Relaxed crystal structures

Co8Al20O (P-6m2), no spin, relaxed in r2SCAN:
{"group": "P-6m2", "cell": {"a": 7.695, "c": 7.527}, "sites": [["Co", "1c", "1/3", "2/3", 0], ["Co", "1f", "2/3", "1/3", 0.5], ["Co", "3j", 0.8722, 0.1278, 0], ["Co", "3k", 0.1149, 0.8851, 0.5], ["Al", "2g", 0, 0, 0.2418], ["Al", "3j", 0.5312, 0.4688, 0], ["Al", "3k", 0.467, 0.533, 0.5], ["Al", "6n", 0.1918, 0.8082, 0.187], ["Al", "6n", 0.8087, 0.1913, 0.3142], ["O", "1d", "1/3", "2/3", 0.5]]}

Co2Al5 (P63/mmc), relaxed in revTPSS:
{"group": "P6_3/mmc", "cell": {"a": 7.601, "c": 7.519}, "sites": [["Co", "2c", "1/3", "2/3", 0.25], ["Co", "6h", 0.8741, 0.7482, 0.25], ["Al", "2a", 0, 0, 0], ["Al", "6h", 0.5328, 0.0656, 0.25], ["Al", "12k", 0.1944, 0.3888, 0.06]]}
